Relaxed structures from a DFT study of the aqueous cleavage of the Si-N bond of Si(NH2)F2-N(SiH3)2 (a cluster model of silicon nitride) by HF; 3 further explicit waters

They can include metastable forms and fragments. Learned potentials proposed many of the starting structures.

The reactants' complex (3 F, 15 H, 2 N, 3 O and 3 Si atoms, singlet), relaxed in B3LYP-D4 in a continuum of water:
26
pbc="F F F"
N -0.703 -1.957 -0.451
Si -0.41 -1.776 1.205
F 0.583 -2.898 1.808
F -1.803 -2.073 1.95
N 0.252 -0.279 1.647
Si 1.88 -0.157 2.312
Si -0.674 1.214 1.529
F 1.799 -1.163 -1.779
O -2.419 -0.047 -1.753
O 1.713 1.255 -1.755
O -0.755 2.005 -2.412
H 0.099 -1.766 -1.063
H -1.184 -2.804 -0.758
H 2.187 1.292 2.376
H 2.853 -0.843 1.432
H 1.954 -0.735 3.674
H -0.789 1.838 2.87
H -0.003 2.169 0.619
H -2.019 0.873 1.017
H 1.765 -0.146 -1.752
H -1.868 -0.707 -1.265
H -2.722 -0.513 -2.548
H 1.911 1.606 -0.872
H 0.782 1.56 -1.966
H -1.045 2.774 -1.897
H -1.385 1.277 -2.167

The products' complex (3 F, 15 H, 2 N, 3 O and 3 Si atoms, singlet), relaxed in B3LYP-D4 in a continuum of water:
26
pbc="F F F"
N 0.084 -2.334 1.893
Si 0.302 -0.438 2.155
F 0.476 1.2 2.462
F 1.516 -0.796 3.189
N 0.783 2.241 -0.697
Si -0.916 2.575 -0.95
Si 1.958 1.936 -1.956
F -1.203 -0.436 2.791
O -0.643 -1.501 -1.643
O -2.23 -2.832 0.161
O 0.567 -0.293 0.535
H -0.74 -2.562 1.303
H -0.043 -2.832 2.779
H -1.169 3.966 -1.407
H -1.642 2.352 0.321
H -1.393 1.633 -1.99
H 2.391 3.173 -2.656
H 3.149 1.294 -1.351
H 1.322 1.027 -2.938
H 0.704 0.625 0.185
H 1.175 2.759 0.097
H -1.07 -0.778 -2.128
H -2.345 -3.758 -0.1
H 0.901 -2.754 1.438
H -0.174 -1.06 -0.898
H -1.763 -2.406 -0.597

An intermediate (3 F, 15 H, 2 N, 3 O and 3 Si atoms, singlet), relaxed in B3LYP-D4 in a continuum of water:
26
pbc="F F F"
N -0.697 -0.309 -2.142
Si -0.512 -0.011 -0.224
F 1.025 0.605 -0.532
F -0.43 0.483 1.406
N 0.038 -1.698 0.054
Si 1.734 -2.032 0.057
Si -1.14 -2.92 0.384
F -2.156 -0.358 -0.075
O 0.355 3.743 0.22
O 1.427 2.295 2.261
O -1.111 1.784 -0.63
H -1.393 -1.033 -2.344
H 0.185 -0.627 -2.554
H 2.375 -1.775 -1.262
H 2.485 -1.25 1.075
H 1.944 -3.47 0.368
H -1.936 -2.658 1.613
H -0.447 -4.22 0.582
H -2.101 -3.106 -0.737
H 1.2 2.599 3.154
H 0.798 1.568 2.07
H -0.524 2.558 -0.319
H 0.833 3.334 0.987
H -0.98 0.529 -2.658
H -2.018 1.972 -0.338
H 1.045 3.995 -0.414

An intermediate (3 F, 15 H, 2 N, 3 O and 3 Si atoms, singlet), relaxed in B3LYP-D4 in a continuum of water:
26
pbc="F F F"
N 2.632 -0.817 1.457
Si 1.002 -0.061 0.738
F 1.818 1.399 0.416
F 0.193 -1.499 1.068
N -0.699 0.772 0.175
Si -1.85 1.075 1.536
Si -0.5 2.188 -0.926
F 0.678 0.497 2.317
O -0.08 -2.536 -2.096
O -2.266 -1.045 -1.429
O 1.343 -0.645 -0.852
H 2.455 -1.38 2.295
H 3.308 -0.095 1.725
H -1.402 2.251 2.305
H -2.002 -0.137 2.358
H -3.148 1.393 0.893
H 0.463 1.867 -1.993
H -1.833 2.438 -1.523
H -0.098 3.36 -0.127
H 1.842 -0.034 -1.41
H -1.184 0.047 -0.406
H 0.138 -2.515 -3.04
H -2.857 -1.569 -0.868
H 3.101 -1.428 0.782
H 0.506 -1.851 -1.673
H -1.561 -1.675 -1.722

An intermediate (3 F, 15 H, 2 N, 3 O and 3 Si atoms, singlet), relaxed in B3LYP-D4 in a continuum of water:
26
pbc="F F F"
N -0.998 1.695 -0.895
Si -1.385 0.818 0.691
F -2.907 1.034 1.228
F -0.878 2.228 1.481
N -0.239 -0.172 1.52
Si 1.016 0.579 2.488
Si -0.372 -1.919 1.447
F -1.928 -0.499 -0.271
O 1.831 -1.18 -1.993
O -0.826 -1.546 -2.612
O 1.731 1.47 -1.38
H -1.472 1.301 -1.715
H -1.225 2.695 -0.853
H 1.774 1.592 1.715
H 1.969 -0.488 2.879
H 0.498 1.202 3.73
H -1.757 -2.373 1.712
H 0.086 -2.481 0.154
H 0.495 -2.475 2.514
H -1.29 -1.188 -1.831
H 1.842 0.499 -1.556
H 1.995 -1.744 -1.222
H 0.885 -1.346 -2.229
H -1.108 -0.983 -3.35
H 0.04 1.64 -1.091
H 2.222 1.641 -0.562

An intermediate (3 F, 15 H, 2 N, 3 O and 3 Si atoms, singlet), relaxed in B3LYP-D4 in a continuum of water:
26
pbc="F F F"
N 0.368 -1.428 1.492
Si 1.068 -0.59 0.019
F 2.585 -0.623 0.754
F 1.579 -1.569 -1.175
N 1.027 1.125 -0.119
Si 0.218 1.928 -1.449
Si 1.963 2.096 1.002
F -1.288 0.085 2.708
O -1.244 -2.891 -2.045
O -2.608 0.131 0.56
O -0.606 -0.717 -0.759
H -0.317 -0.772 2.047
H -0.191 -2.254 1.247
H 0.389 1.171 -2.71
H -1.227 2.151 -1.203
H 0.868 3.253 -1.608
H 1.881 1.531 2.368
H 1.362 3.453 1.018
H 3.388 2.229 0.609
H -1.445 -0.364 -0.261
H -2.823 1.041 0.304
H -0.856 -1.552 -1.274
H -2.195 -2.942 -2.236
H 1.09 -1.736 2.151
H -0.813 -2.945 -2.914
H -2.173 0.191 1.474

An intermediate (3 F, 15 H, 2 N, 3 O and 3 Si atoms, singlet), relaxed in B3LYP-D4 in a continuum of water:
26
pbc="F F F"
N -1.89 0.02 -0.279
Si -0.141 -0.628 -0.138
F -0.837 -2.15 0.229
F 0.36 0.972 -0.416
N 0.607 -1.22 -1.587
Si 1.552 -0.121 -2.568
Si 0.406 -2.901 -2.032
F -2.5 1.369 2.121
O -0.801 3.019 2.506
O 1.482 1.679 2.607
O 0.589 -0.563 1.364
H -1.984 0.718 -1.025
H -2.175 0.501 0.599
H 0.732 0.965 -3.16
H 2.129 -0.903 -3.689
H 2.682 0.481 -1.82
H -1.011 -3.258 -2.285
H 1.15 -3.121 -3.298
H 0.966 -3.833 -1.023
H 2.183 2.075 2.067
H -1.773 2.082 2.307
H 0.092 2.561 2.566
H -0.93 3.471 3.355
H -2.581 -0.718 -0.452
H 0.47 -1.347 1.919
H 1.223 0.849 2.131
